Relaxed crystal structures

YBi15O24 (Pm), relaxed in r2SCAN:
{"group": "Pm", "cell": {"a": 7.856, "b": 7.679, "c": 11.31, "beta": 91.13}, "sites": [["Y", "1a", -0.0014, 0, -0.0043], ["Bi", "1a", 0.0303, 0, 0.5055], ["Bi", "1a", 0.5288, 0, 0.0175], ["Bi", "1a", 0.5477, 0, 0.5073], ["Bi", "1b", 0.0481, 0.5, 0.5064], ["Bi", "1b", 0.0587, 0.5, 0.0184], ["Bi", "1b", 0.5334, 0.5, 0.5184], ["Bi", "1b", 0.5373, 0.5, 0.0153], ["Bi", "2c", 0.2705, 0.2498, 0.26], ["Bi", "2c", 0.2916, 0.252, 0.7618], ["Bi", "2c", 0.7745, 0.2451, 0.2566], ["Bi", "2c", 0.7902, 0.2476, 0.7599], ["O", "1a", 0.7703, 0, 0.0922], ["O", "1a", 0.7851, 0, 0.3375], ["O", "1a", 0.7918, 0, 0.588], ["O", "1a", 0.7922, 0, 0.8369], ["O", "1b", 0.2723, 0.5, 0.1852], ["O", "1b", 0.2927, 0.5, 0.4349], ["O", "1b", 0.2898, 0.5, 0.6863], ["O", "1b", 0.2943, 0.5, 0.9343], ["O", "2c", 0, 0.2768, 0.8866], ["O", "2c", 0.0953, 0.2031, 0.6308], ["O", "2c", 0.1033, 0.2015, 0.117], ["O", "2c", 0.4882, 0.2039, 0.1438], ["O", "2c", 0.4937, 0.1999, 0.6388], ["O", "2c", 0.602, 0.2973, 0.3948], ["O", "2c", 0.5997, 0.2996, 0.8903], ["O", "2c", 0.9969, 0.3002, 0.3742]]}

ScSb15O24 (Pm), relaxed in r2SCAN:
{"group": "Pm", "cell": {"a": 7.242, "b": 7.58, "c": 12.489, "beta": 92.78}, "sites": [["Sc", "1a", 0.026, 0, 0.0034], ["Sb", "1a", -0.014, 0, 0.5465], ["Sb", "1a", 0.559, 0, 0.0432], ["Sb", "1a", 0.492, 0, 0.5073], ["Sb", "1b", -0.0021, 0.5, 0.5095], ["Sb", "1b", 0.1108, 0.5, -0.0218], ["Sb", "1b", 0.4809, 0.5, 0.4623], ["Sb", "1b", 0.6118, 0.5, 0.0128], ["Sb", "2c", 0.2733, 0.2516, 0.2152], ["Sb", "2c", 0.2916, 0.2529, 0.7333], ["Sb", "2c", 0.7611, 0.2457, 0.2843], ["Sb", "2c", 0.8188, 0.2444, 0.7871], ["O", "1a", 0.8151, 0, 0.0929], ["O", "1a", 0.7562, 0, 0.3335], ["O", "1a", 0.732, 0, 0.5946], ["O", "1a", 0.8668, 0, 0.8474], ["O", "1b", 0.2903, 0.5, 0.1699], ["O", "1b", 0.2172, 0.5, 0.4189], ["O", "1b", 0.286, 0.5, 0.6871], ["O", "1b", 0.367, 0.5, 0.9338], ["O", "2c", 0.0625, 0.3137, 0.8534], ["O", "2c", 0.0431, 0.1823, 0.6654], ["O", "2c", 0.1702, 0.2001, 0.0655], ["O", "2c", 0.5175, 0.1834, 0.1582], ["O", "2c", 0.3881, 0.2001, 0.5851], ["O", "2c", 0.5196, 0.3164, 0.3457], ["O", "2c", 0.7078, 0.2988, 0.9315], ["O", "2c", 0.8763, 0.2991, 0.4341]]}

Bi15ScO24 (Pm), relaxed in r2SCAN:
{"group": "Pm", "cell": {"a": 7.83, "b": 7.642, "c": 11.251, "beta": 91.29}, "sites": [["Sc", "1a", -0.0032, 0, 0.0077], ["Bi", "1a", 0.0287, 0, 0.5061], ["Bi", "1a", 0.536, 0, 0.0125], ["Bi", "1a", 0.5447, 0, 0.5062], ["Bi", "1b", 0.0488, 0.5, 0.5069], ["Bi", "1b", 0.058, 0.5, 0.0165], ["Bi", "1b", 0.5334, 0.5, 0.5207], ["Bi", "1b", 0.5405, 0.5, 0.0166], ["Bi", "2c", 0.2714, 0.247, 0.2577], ["Bi", "2c", 0.2912, 0.2511, 0.7643], ["Bi", "2c", 0.7744, 0.2462, 0.256], ["Bi", "2c", 0.7991, 0.2457, 0.7616], ["O", "1a", 0.7792, 0, 0.0903], ["O", "1a", 0.7845, 0, 0.3372], ["O", "1a", 0.7894, 0, 0.5889], ["O", "1a", 0.8087, 0, 0.8428], ["O", "1b", 0.268, 0.5, 0.1833], ["O", "1b", 0.2932, 0.5, 0.4349], ["O", "1b", 0.2864, 0.5, 0.6873], ["O", "1b", 0.2969, 0.5, 0.9344], ["O", "2c", 0.0071, 0.2759, 0.8885], ["O", "2c", 0.0897, 0.2026, 0.6347], ["O", "2c", 0.103, 0.1902, 0.113], ["O", "2c", 0.4903, 0.2022, 0.1423], ["O", "2c", 0.4887, 0.2015, 0.636], ["O", "2c", 0.6008, 0.2984, 0.3932], ["O", "2c", 0.6057, 0.2978, 0.8928], ["O", "2c", 0.9983, 0.2985, 0.374]]}

YAs15O24 (Pm), relaxed in r2SCAN:
{"group": "Pm", "cell": {"a": 6.793, "b": 7.142, "c": 14.378, "beta": 88.52}, "sites": [["Y", "1a", 0.0078, 0, 0.0192], ["As", "1a", 0.0581, 0, 0.5576], ["As", "1a", 0.5486, 0, 0.1074], ["As", "1a", 0.6046, 0, 0.6095], ["As", "1b", -0.0605, 0.5, 0.5064], ["As", "1b", 0.0392, 0.5, 0.0095], ["As", "1b", 0.3913, 0.5, 0.4535], ["As", "1b", 0.4967, 0.5, -0.0374], ["As", "2c", 0.242, 0.2689, 0.198], ["As", "2c", 0.2919, 0.2666, 0.7137], ["As", "2c", 0.7054, 0.2332, 0.3506], ["As", "2c", 0.7918, 0.2435, 0.8397], ["O", "1a", 0.798, 0, 0.1263], ["O", "1a", 0.6656, 0, 0.3913], ["O", "1a", 0.8571, 0, 0.644], ["O", "1a", 0.7922, 0, 0.8811], ["O", "1b", 0.3222, 0.5, 0.1715], ["O", "1b", 0.1379, 0.5, 0.4196], ["O", "1b", 0.3381, 0.5, 0.676], ["O", "1b", 0.2472, 0.5, 0.9306], ["O", "2c", -0.0781, 0.2986, 0.9445], ["O", "2c", 0.195, 0.1923, 0.6035], ["O", "2c", 0.1811, 0.2187, 0.0816], ["O", "2c", 0.4903, 0.1839, 0.1898], ["O", "2c", 0.5378, 0.1865, 0.6911], ["O", "2c", 0.4596, 0.3106, 0.3761], ["O", "2c", 0.5538, 0.3096, 0.8812], ["O", "2c", 0.8027, 0.3057, 0.4643]]}

YSb15O24 (Pm), relaxed in r2SCAN:
{"group": "Pm", "cell": {"a": 7.256, "b": 7.483, "c": 13.313, "beta": 90.63}, "sites": [["Y", "1a", -0.0008, 0, -0.0055], ["Sb", "1a", 0.0814, 0, 0.5127], ["Sb", "1a", 0.5288, 0, 0.0701], ["Sb", "1a", 0.6114, 0, 0.5636], ["Sb", "1b", -0.0554, 0.5, 0.5116], ["Sb", "1b", 0.0293, 0.5, 0.0084], ["Sb", "1b", 0.4134, 0.5, 0.4557], ["Sb", "1b", 0.5056, 0.5, -0.0453], ["Sb", "2c", 0.2359, 0.2519, 0.2143], ["Sb", "2c", 0.3104, 0.2502, 0.7226], ["Sb", "2c", 0.7155, 0.2491, 0.3024], ["Sb", "2c", 0.7961, 0.2528, 0.789], ["O", "1a", 0.7876, 0, 0.0987], ["O", "1a", 0.7114, 0, 0.3442], ["O", "1a", 0.8707, 0, 0.6076], ["O", "1a", 0.8092, 0, 0.8369], ["O", "1b", 0.2802, 0.5, 0.1768], ["O", "1b", 0.1516, 0.5, 0.4153], ["O", "1b", 0.3245, 0.5, 0.6846], ["O", "1b", 0.2465, 0.5, 0.9189], ["O", "2c", -0.0825, 0.2941, 0.9241], ["O", "2c", 0.2124, 0.196, 0.583], ["O", "2c", 0.1677, 0.2042, 0.0729], ["O", "2c", 0.4937, 0.1848, 0.1762], ["O", "2c", 0.561, 0.1847, 0.6716], ["O", "2c", 0.4661, 0.3092, 0.3551], ["O", "2c", 0.5521, 0.3114, 0.8515], ["O", "2c", 0.8126, 0.3001, 0.4466]]}
